Relaxed structures from a DFT study of Ti(CH3C(CH2)CH3)I3 adsorbed on Al-terminated γ-TiAl(110)

They can include metastable forms and reference structures, such as a clean host or a free molecule. Learned potentials proposed many of the starting structures, and made any amorphous part.

A slab (Al48C4H8I3Ti37), relaxed in rev-vdW-DF2 with the first 48 atoms held:
100
Lattice="12.1905 0 0 -4.0635 11.2331 0 0 0 27.5" pbc="T T F"
Al 0 1.404 6
Al 4.064 1.404 6
Al 8.127 1.404 6
Al 0 4.212 6
Al 4.064 4.212 6
Al 8.127 4.212 6
Al 0 7.021 6
Al 4.064 7.021 6
Al 8.127 7.021 6
Al 0 9.829 6
Al 4.064 9.829 6
Al 8.127 9.829 6
Ti 2.032 0 7.404
Ti 6.095 0 7.404
Ti 10.159 0 7.404
Ti 2.032 2.808 7.404
Ti 6.095 2.808 7.404
Ti 10.159 2.808 7.404
Ti -2.032 5.617 7.404
Ti 2.032 5.617 7.404
Ti 6.095 5.617 7.404
Ti -2.032 8.425 7.404
Ti 2.032 8.425 7.404
Ti 6.095 8.425 7.404
Al 0 1.404 8.808
Al 4.064 1.404 8.808
Al 8.127 1.404 8.808
Al 0 4.212 8.808
Al 4.064 4.212 8.808
Al 8.127 4.212 8.808
Al 0 7.021 8.808
Al 4.064 7.021 8.808
Al 8.127 7.021 8.808
Al 0 9.829 8.808
Al 4.064 9.829 8.808
Al 8.127 9.829 8.808
Ti 2.032 0 10.212
Ti 6.095 0 10.212
Ti 10.159 0 10.212
Ti 2.032 2.808 10.212
Ti 6.095 2.808 10.212
Ti 10.159 2.808 10.212
Ti -2.032 5.617 10.212
Ti 2.032 5.617 10.212
Ti 6.095 5.617 10.212
Ti -2.032 8.425 10.212
Ti 2.032 8.425 10.212
Ti 6.095 8.425 10.212
Al 4.06 1.415 11.609
Al 8.126 1.402 11.618
Al -0.002 4.204 11.626
Al 4.061 4.224 11.624
Al 8.135 4.209 11.625
Al -0.001 7.017 11.634
Al 4.069 7.029 11.626
Al 8.126 7.022 11.626
Al 0.001 9.812 11.616
Al 4.063 9.845 11.64
Al 8.121 9.848 11.631
Al 0.007 1.391 11.663
Ti 2.106 0.01 13.025
Ti 2.039 2.814 13.043
Ti 6.059 2.812 13.006
Ti 2.043 5.628 13.038
Ti 6.107 5.628 13.039
Ti 10.144 5.595 13.036
Ti -2.023 8.44 13.023
Ti 6.071 8.467 13.042
Ti 1.967 11.225 13.01
Ti 10.139 0.028 13.133
Ti 10.209 2.757 13.091
Ti 2.057 8.431 13.056
Al 0.008 4.243 14.34
Al 4.077 1.418 14.366
Al 8.006 1.379 14.357
Al 4.076 4.219 14.356
Al 8.11 4.209 14.37
Al -0.018 7.026 14.355
Al 4.083 7.018 14.357
Al 8.121 6.985 14.426
Al 0.003 9.816 14.375
Al 8.171 9.901 14.406
Al 4.007 9.85 14.523
Al 0.122 1.44 14.614
Ti 10.264 0.354 15.886
H 2.174 1.364 16.601
H 0.819 3.443 16.78
I 8.248 8.285 16.834
I 8.424 2.571 16.862
H -2.577 11.005 16.995
C 0.019 1.42 17.057
H -0.935 3.409 17.144
C 1.429 0.845 17.226
I 4.375 9.819 17.231
C 0.028 2.921 17.348
C 11.179 0.68 17.777
H 7.395 10.908 18.123
H 1.732 0.979 18.281
H 0.258 3.076 18.419
H 10.569 1.219 18.509

A slab (Al48C4H8I3Ti37), relaxed in rev-vdW-DF2 with the first 48 atoms held:
100
Lattice="12.1905 0 0 -4.0635 11.2331 0 0 0 27.5" pbc="T T F"
Al 0 1.404 6
Al 4.064 1.404 6
Al 8.127 1.404 6
Al 0 4.212 6
Al 4.064 4.212 6
Al 8.127 4.212 6
Al 0 7.021 6
Al 4.064 7.021 6
Al 8.127 7.021 6
Al 0 9.829 6
Al 4.064 9.829 6
Al 8.127 9.829 6
Ti 2.032 0 7.404
Ti 6.095 0 7.404
Ti 10.159 0 7.404
Ti 2.032 2.808 7.404
Ti 6.095 2.808 7.404
Ti 10.159 2.808 7.404
Ti -2.032 5.617 7.404
Ti 2.032 5.617 7.404
Ti 6.095 5.617 7.404
Ti -2.032 8.425 7.404
Ti 2.032 8.425 7.404
Ti 6.095 8.425 7.404
Al 0 1.404 8.808
Al 4.064 1.404 8.808
Al 8.127 1.404 8.808
Al 0 4.212 8.808
Al 4.064 4.212 8.808
Al 8.127 4.212 8.808
Al 0 7.021 8.808
Al 4.064 7.021 8.808
Al 8.127 7.021 8.808
Al 0 9.829 8.808
Al 4.064 9.829 8.808
Al 8.127 9.829 8.808
Ti 2.032 0 10.212
Ti 6.095 0 10.212
Ti 10.159 0 10.212
Ti 2.032 2.808 10.212
Ti 6.095 2.808 10.212
Ti 10.159 2.808 10.212
Ti -2.032 5.617 10.212
Ti 2.032 5.617 10.212
Ti 6.095 5.617 10.212
Ti -2.032 8.425 10.212
Ti 2.032 8.425 10.212
Ti 6.095 8.425 10.212
Al 0.006 1.414 11.611
Al 4.059 1.391 11.625
Al 8.118 1.392 11.642
Al 0.005 4.222 11.622
Al 4.062 4.219 11.614
Al 0.005 7.024 11.62
Al 4.061 7.025 11.624
Al 8.128 7.02 11.629
Al 0.008 9.842 11.638
Al 4.058 9.846 11.637
Al 8.131 9.816 11.618
Al 8.122 4.2 11.655
Ti 10.238 0.002 13.029
Ti 2.03 2.814 13.03
Ti 6.045 2.78 13.018
Ti 10.191 2.792 13.004
Ti -2.027 5.628 13.03
Ti 2.032 5.637 13.036
Ti 6.095 5.612 13.034
Ti -2.008 8.435 13.041
Ti 6.089 8.434 13.032
Ti -2.084 11.232 13.017
Ti 2.034 8.456 13.056
Ti 6.07 0.012 13.187
Al -0.01 4.215 14.349
Al 4.071 4.229 14.338
Al -0.006 7.012 14.348
Al 4.067 7.018 14.344
Al 8.13 7.036 14.34
Al 0.013 1.416 14.378
Al 3.965 1.413 14.443
Al 4.137 9.827 14.446
Al 8.137 9.818 14.377
Al 8.172 1.38 14.476
Al 8.155 4.228 14.531
Al -0.058 9.85 14.491
Ti 6.205 0.197 15.942
C 7.917 1.897 16.507
C 8.147 3.434 16.47
H 10.322 3.191 16.642
H 6.067 4.128 16.725
H 8.825 1.403 16.895
C 9.499 3.745 17.121
H 9.744 4.82 17.064
I 0.35 9.344 17.118
I 4.199 1.843 17.152
C 7.054 4.218 17.201
H 7.304 5.291 17.241
I 4.107 9.774 17.188
H 7.138 1.664 17.277
H 9.478 3.46 18.191
H 6.956 3.858 18.245

A slab (Al48C4H8I3Ti37), relaxed in rev-vdW-DF2 with the first 48 atoms held:
100
Lattice="12.1905 0 0 -4.0635 11.2331 0 0 0 27.5" pbc="T T F"
Al 0 1.404 6
Al 4.064 1.404 6
Al 8.127 1.404 6
Al 0 4.212 6
Al 4.064 4.212 6
Al 8.127 4.212 6
Al 0 7.021 6
Al 4.064 7.021 6
Al 8.127 7.021 6
Al 0 9.829 6
Al 4.064 9.829 6
Al 8.127 9.829 6
Ti 2.032 0 7.404
Ti 6.095 0 7.404
Ti 10.159 0 7.404
Ti 2.032 2.808 7.404
Ti 6.095 2.808 7.404
Ti 10.159 2.808 7.404
Ti -2.032 5.617 7.404
Ti 2.032 5.617 7.404
Ti 6.095 5.617 7.404
Ti -2.032 8.425 7.404
Ti 2.032 8.425 7.404
Ti 6.095 8.425 7.404
Al 0 1.404 8.808
Al 4.064 1.404 8.808
Al 8.127 1.404 8.808
Al 0 4.212 8.808
Al 4.064 4.212 8.808
Al 8.127 4.212 8.808
Al 0 7.021 8.808
Al 4.064 7.021 8.808
Al 8.127 7.021 8.808
Al 0 9.829 8.808
Al 4.064 9.829 8.808
Al 8.127 9.829 8.808
Ti 2.032 0 10.212
Ti 6.095 0 10.212
Ti 10.159 0 10.212
Ti 2.032 2.808 10.212
Ti 6.095 2.808 10.212
Ti 10.159 2.808 10.212
Ti -2.032 5.617 10.212
Ti 2.032 5.617 10.212
Ti 6.095 5.617 10.212
Ti -2.032 8.425 10.212
Ti 2.032 8.425 10.212
Ti 6.095 8.425 10.212
Al -0.014 1.38 11.645
Al 4.065 1.419 11.627
Al 8.139 1.384 11.636
Al -0.005 4.209 11.618
Al 4.065 4.212 11.64
Al 8.131 4.218 11.615
Al 0.002 7.02 11.625
Al 4.067 7.016 11.625
Al 8.12 7.028 11.624
Al 0.006 9.827 11.62
Al 8.114 9.836 11.649
Al 4.07 9.835 11.657
Ti 2.082 0.009 13.032
Ti 6.055 0.004 13.026
Ti 6.124 2.806 13.04
Ti 10.159 2.784 13.011
Ti -2.031 5.62 13.02
Ti 2.002 5.6 13.042
Ti 6.123 5.623 13.047
Ti -2.006 8.437 13.021
Ti 2.035 8.422 13.04
Ti 1.997 2.797 13.057
Ti 6.066 8.445 13.108
Ti 6.083 11.192 13.195
Al 8.162 4.222 14.344
Al 4.047 6.975 14.311
Al 8.144 7.021 14.344
Al 4.073 1.417 14.38
Al -0.033 4.216 14.352
Al 4.065 4.198 14.351
Al -0.01 7.03 14.358
Al 0.011 9.83 14.382
Al 0.004 1.386 14.511
Al 8.114 1.402 14.468
Al 8.185 9.833 14.464
Al 3.983 9.847 14.571
Ti 5.921 10.831 16.282
H 3.366 8.812 16.43
H 5.344 7.308 16.736
C 3.932 9.715 16.728
I 8.144 1.905 17.119
I 8.423 9.345 17.087
I -0.266 1.795 17.165
H 3.224 10.425 17.175
C 5.121 9.323 17.518
C 5.336 7.839 17.704
H 6.289 7.619 18.203
H 4.521 7.406 18.316
H 5.87 11.181 18.495
C 5.424 10.179 18.733
H 4.514 10.429 19.305
H 6.161 9.688 19.382

A slab (Al48C4H8I3Ti37), relaxed in rev-vdW-DF2 with the first 48 atoms held:
100
Lattice="12.1905 0 0 -4.0635 11.2331 0 0 0 27.5" pbc="T T F"
Al 0 1.404 6
Al 4.064 1.404 6
Al 8.127 1.404 6
Al 0 4.212 6
Al 4.064 4.212 6
Al 8.127 4.212 6
Al 0 7.021 6
Al 4.064 7.021 6
Al 8.127 7.021 6
Al 0 9.829 6
Al 4.064 9.829 6
Al 8.127 9.829 6
Ti 2.032 0 7.404
Ti 6.095 0 7.404
Ti 10.159 0 7.404
Ti 2.032 2.808 7.404
Ti 6.095 2.808 7.404
Ti 10.159 2.808 7.404
Ti -2.032 5.617 7.404
Ti 2.032 5.617 7.404
Ti 6.095 5.617 7.404
Ti -2.032 8.425 7.404
Ti 2.032 8.425 7.404
Ti 6.095 8.425 7.404
Al 0 1.404 8.808
Al 4.064 1.404 8.808
Al 8.127 1.404 8.808
Al 0 4.212 8.808
Al 4.064 4.212 8.808
Al 8.127 4.212 8.808
Al 0 7.021 8.808
Al 4.064 7.021 8.808
Al 8.127 7.021 8.808
Al 0 9.829 8.808
Al 4.064 9.829 8.808
Al 8.127 9.829 8.808
Ti 2.032 0 10.212
Ti 6.095 0 10.212
Ti 10.159 0 10.212
Ti 2.032 2.808 10.212
Ti 6.095 2.808 10.212
Ti 10.159 2.808 10.212
Ti -2.032 5.617 10.212
Ti 2.032 5.617 10.212
Ti 6.095 5.617 10.212
Ti -2.032 8.425 10.212
Ti 2.032 8.425 10.212
Ti 6.095 8.425 10.212
Al -0.004 1.398 11.621
Al 4.082 1.407 11.642
Al 0.007 4.215 11.599
Al 4.064 4.214 11.63
Al 8.127 4.204 11.635
Al 0.017 7.046 11.619
Al 4.06 7.033 11.643
Al 8.122 6.991 11.623
Al 0.015 9.83 11.638
Al 8.124 9.825 11.607
Al 8.108 1.398 11.668
Al 4.047 9.834 11.655
Ti 2 2.834 13.007
Ti 10.202 2.831 13.039
Ti -1.964 5.628 13.024
Ti 2.028 5.66 13.021
Ti -2.079 8.405 12.993
Ti 6.156 8.404 13.016
Ti -2.032 11.206 13.003
Ti 6.093 2.807 13.136
Ti 6.065 5.584 13.063
Ti 2.029 8.469 13.139
Ti 6.1 11.182 13.057
Ti 6.062 0.003 13.189
Al 0.019 1.381 14.336
Al 0.012 4.213 14.34
Al 3.98 4.23 14.338
Al 8.21 4.258 14.327
Al 8.164 9.81 14.346
Al 3.802 1.423 14.354
Al 8.42 1.417 14.412
Al -0.042 7.034 14.412
Al 8.138 6.996 14.355
Al 4.072 6.983 14.488
Al -0.13 9.795 14.476
Al 4.116 9.818 14.475
Ti 2.189 8.399 15.888
I 6.178 1.469 15.966
H 5.207 7.316 16.31
H 6.061 9.595 16.361
C 4.158 7.531 16.595
C 4.02 8.998 16.923
I 0.806 6.159 17.033
C 5.319 9.764 17.155
I -0.256 9.882 17.164
H 5.149 10.85 17.232
H 3.872 6.809 17.376
H 2.126 8.7 18.092
C 3.116 9.206 18.135
H 5.769 9.422 18.107
H 2.935 10.268 18.351
H 3.595 8.727 19.01

A slab (Al48C4H8I3Ti37), relaxed in rev-vdW-DF2 with the first 48 atoms held:
100
Lattice="12.1905 0 0 -4.0635 11.2331 0 0 0 27.5" pbc="T T F"
Al 0 1.404 6
Al 4.064 1.404 6
Al 8.127 1.404 6
Al 0 4.212 6
Al 4.064 4.212 6
Al 8.127 4.212 6
Al 0 7.021 6
Al 4.064 7.021 6
Al 8.127 7.021 6
Al 0 9.829 6
Al 4.064 9.829 6
Al 8.127 9.829 6
Ti 2.032 0 7.404
Ti 6.095 0 7.404
Ti 10.159 0 7.404
Ti 2.032 2.808 7.404
Ti 6.095 2.808 7.404
Ti 10.159 2.808 7.404
Ti -2.032 5.617 7.404
Ti 2.032 5.617 7.404
Ti 6.095 5.617 7.404
Ti -2.032 8.425 7.404
Ti 2.032 8.425 7.404
Ti 6.095 8.425 7.404
Al 0 1.404 8.808
Al 4.064 1.404 8.808
Al 8.127 1.404 8.808
Al 0 4.212 8.808
Al 4.064 4.212 8.808
Al 8.127 4.212 8.808
Al 0 7.021 8.808
Al 4.064 7.021 8.808
Al 8.127 7.021 8.808
Al 0 9.829 8.808
Al 4.064 9.829 8.808
Al 8.127 9.829 8.808
Ti 2.032 0 10.212
Ti 6.095 0 10.212
Ti 10.159 0 10.212
Ti 2.032 2.808 10.212
Ti 6.095 2.808 10.212
Ti 10.159 2.808 10.212
Ti -2.032 5.617 10.212
Ti 2.032 5.617 10.212
Ti 6.095 5.617 10.212
Ti -2.032 8.425 10.212
Ti 2.032 8.425 10.212
Ti 6.095 8.425 10.212
Al -0.019 1.401 11.642
Al 4.068 1.41 11.621
Al -0.015 4.211 11.638
Al 4.067 4.215 11.608
Al -0.017 6.995 11.619
Al 4.069 7.05 11.623
Al 8.131 7.007 11.644
Al -0.007 9.826 11.6
Al 4.064 9.837 11.635
Al 8.127 9.826 11.63
Al 8.146 1.41 11.667
Al 8.143 4.207 11.655
Ti 2.031 2.834 13.003
Ti 2.079 5.635 12.993
Ti 6.034 5.636 13.016
Ti -2.028 8.38 13.021
Ti 1.965 8.412 13.025
Ti -2.001 11.206 13.007
Ti 1.988 11.21 13.039
Ti 10.161 -0.001 13.135
Ti 6.091 2.857 13.057
Ti 10.161 5.571 13.14
Ti 6.125 8.456 13.063
Ti 10.192 2.804 13.189
Al 4.044 1.427 14.335
Al 4.026 4.229 14.345
Al -0.012 9.828 14.34
Al 3.981 9.782 14.327
Al 8.21 9.809 14.338
Al 0.261 1.383 14.355
Al 7.836 1.389 14.41
Al 0.042 7.006 14.412
Al 4.052 7.043 14.355
Al 0.13 4.245 14.476
Al 8.074 4.221 14.475
Al 8.118 7.057 14.49
Ti 10.001 5.636 15.887
I 10.077 1.338 15.968
H 6.982 6.718 16.312
H 6.127 4.437 16.356
C 8.031 6.502 16.596
C 8.169 5.033 16.917
I -0.807 7.876 17.036
C 6.871 4.265 17.147
H 7.041 3.178 17.218
I 0.259 4.157 17.163
H 8.316 7.22 17.381
H 6.422 4.6 18.102
C 9.074 4.819 18.128
H 10.063 5.326 18.087
H 9.256 3.757 18.338
H 8.593 5.294 19.005
